Relaxed surfaces of Cu27Sn24Sb4Pb2 (C2/m)

Miller indices refer to the conventional cell with roughly a = 7.2 Å, b = 12.3 Å, c = 25.2 Å, beta = 89.9°. A slab's termination, or an adsorbate's site, needn't be the most stable one. Unless it was free, the lattice is the bulk crystal's, which may come from another functional.

A (001) slab (27 Cu, 2 Pb, 4 Sb and 24 Sn atoms), relaxed in r2SCAN:
57
Lattice="7.1543 0 0 -3.5771 6.1755 0 0 0 37.414" pbc="T T F"
Pb 2.386 0 7.183
Sn 5.955 2.055 7.368
Sn 2.378 4.12 7.368
Cu 7.134 0 8.616
Cu 3.584 2.074 8.614
Cu 0.007 4.101 8.614
Sn 4.75 0 9.738
Sn 1.204 2.042 9.733
Sn -2.373 4.134 9.733
Cu 0.006 0 11.134
Cu 3.572 2.073 11.134
Cu -0.005 4.103 11.134
Sn 2.398 0 12.332
Sn 5.948 2.043 12.328
Sn 2.371 4.133 12.328
Cu 0.009 0 13.655
Cu 3.572 2.07 13.655
Cu -0.006 4.105 13.655
Sn 4.773 0 14.916
Sb 1.195 2.059 14.906
Sb -2.382 4.117 14.906
Cu 0.015 0 16.179
Cu 3.568 2.076 16.179
Cu -0.009 4.1 16.179
Sn 2.397 0 17.463
Sn 5.949 2.044 17.467
Sn 2.371 4.132 17.467
Cu 7.152 0 18.707
Cu 3.575 2.071 18.707
Cu -0.002 4.104 18.707
Sn 1.202 2.044 19.947
Sn -2.375 4.132 19.947
Sn 4.754 0 19.951
Cu 7.136 0 21.235
Cu 3.582 2.076 21.235
Cu 0.005 4.1 21.235
Sn 2.378 0 22.498
Sb 5.955 2.059 22.508
Sb 2.378 4.117 22.508
Cu 7.141 0 23.759
Cu 3.579 2.07 23.759
Cu 0.002 4.105 23.759
Sn 4.752 0 25.082
Sn 1.202 2.043 25.086
Sn -2.375 4.133 25.086
Cu 7.145 0 26.279
Cu 3.578 2.073 26.28
Cu 0.001 4.103 26.28
Sn 2.4 0 27.676
Sn 5.947 2.042 27.681
Sn 2.37 4.134 27.681
Cu 0.016 0 28.798
Cu 3.566 2.074 28.8
Cu -0.011 4.101 28.8
Sn 1.195 2.055 30.046
Sn -2.382 4.12 30.046
Pb 4.764 0 30.231

A (001) slab with H added as an adsorbate (27 Cu, 1 H, 2 Pb, 4 Sb and 24 Sn atoms), relaxed in r2SCAN with the first 30 atoms held:
58
Lattice="-3.5771 6.1755 0 -3.5771 -6.1755 0 0 0 37.414" pbc="T T F"
Pb -4.768 0 5.933
Sn -1.199 -2.055 6.118
Sn -1.199 2.055 6.118
Cu -3.57 -2.074 7.364
Cu -0.02 0 7.366
Cu -3.57 2.074 7.364
Sn -5.951 -2.042 8.483
Sn -2.404 0 8.488
Sn -5.951 2.042 8.483
Cu -3.582 -2.073 9.884
Cu -7.148 0 9.884
Cu -3.582 2.073 9.884
Sn -1.206 -2.043 11.078
Sn -4.756 0 11.082
Sn -1.206 2.043 11.078
Cu -3.583 -2.07 12.405
Cu -7.145 0 12.405
Cu -3.583 2.07 12.405
Sb -5.959 -2.059 13.656
Sn -2.382 0 13.666
Sb -5.959 2.059 13.656
Cu -3.586 -2.076 14.929
Cu -7.139 0 14.929
Cu -3.586 2.076 14.929
Sn -1.206 -2.044 16.217
Sn -4.757 0 16.213
Sn -1.206 2.044 16.217
Cu -3.579 -2.071 17.457
Cu -0.002 0 17.457
Cu -3.579 2.071 17.457
Sn -5.951 -2.044 18.665
Sn -2.4 0 18.669
Sn -5.953 2.045 18.669
Cu -3.574 -2.07 19.969
Cu -0.016 -0.003 19.968
Cu -3.568 2.073 19.968
Sb -1.195 -2.055 21.236
Sn -4.771 -0.006 21.24
Sb -1.2 2.059 21.238
Cu -3.571 -2.073 22.484
Cu -0.013 -0.003 22.482
Cu -3.57 2.07 22.482
Sn -5.948 2.04 23.743
Sn -5.95 -2.048 23.779
Sn -2.399 -0.004 23.775
Cu -3.564 -6.144 24.99
Cu -3.554 -2.11 24.992
Cu -3.615 2.067 24.99
Sn -1.183 -2.003 26.369
Sn -4.734 -0.046 26.376
Sn -1.256 2.043 26.367
Cu -3.582 -2.086 27.51
Cu -7.135 0.009 27.508
Cu -3.598 2.074 27.508
Sn -5.961 2.057 28.656
Sn -5.96 -2.057 28.779
Pb -2.388 0.001 28.951
H -5.949 2.055 30.393

A (001) slab with H added as an adsorbate (27 Cu, 1 H, 2 Pb, 4 Sb and 24 Sn atoms), relaxed in r2SCAN with the first 30 atoms held:
58
Lattice="-3.5771 6.1755 0 -3.5771 -6.1755 0 0 0 37.414" pbc="T T F"
Pb -4.768 0 5.933
Sn -1.199 -2.055 6.118
Sn -1.199 2.055 6.118
Cu -3.57 -2.074 7.364
Cu -0.02 0 7.366
Cu -3.57 2.074 7.364
Sn -5.951 -2.042 8.483
Sn -2.404 0 8.488
Sn -5.951 2.042 8.483
Cu -3.582 -2.073 9.884
Cu -7.148 0 9.884
Cu -3.582 2.073 9.884
Sn -1.206 -2.043 11.078
Sn -4.756 0 11.082
Sn -1.206 2.043 11.078
Cu -3.583 -2.07 12.405
Cu -7.145 0 12.405
Cu -3.583 2.07 12.405
Sb -5.959 -2.059 13.656
Sn -2.382 0 13.666
Sb -5.959 2.059 13.656
Cu -3.586 -2.076 14.929
Cu -7.139 0 14.929
Cu -3.586 2.076 14.929
Sn -1.206 -2.044 16.217
Sn -4.757 0 16.213
Sn -1.206 2.044 16.217
Cu -3.579 -2.071 17.457
Cu -0.002 0 17.457
Cu -3.579 2.071 17.457
Sn -5.949 -2.045 18.67
Sn -2.402 -0.003 18.675
Sn -5.953 2.046 18.67
Cu -3.571 -2.076 19.975
Cu -0.018 -0.002 19.969
Cu -3.574 2.075 19.969
Sb -1.204 -2.06 21.249
Sn -4.773 -0.002 21.23
Sb -1.196 2.059 21.235
Cu -3.586 -2.073 22.5
Cu -0.009 -0.006 22.475
Cu -3.567 2.071 22.475
Sn -5.957 -2.045 23.801
Sn -2.403 0.001 23.771
Sn -5.95 2.036 23.776
Cu -3.58 -2.076 25.027
Cu -0.024 -0.002 24.977
Cu -3.578 2.071 24.979
Sn -1.218 -2.057 26.379
Sn -4.741 0.017 26.374
Sn -1.184 2.023 26.386
Cu -3.579 -2.075 27.533
Cu -7.103 -0.034 27.475
Cu -3.543 2.078 27.485
Sn -5.892 1.956 28.757
Sn -2.652 4.116 28.937
H -4.228 -1.912 28.969
Pb -2.307 0.11 28.967
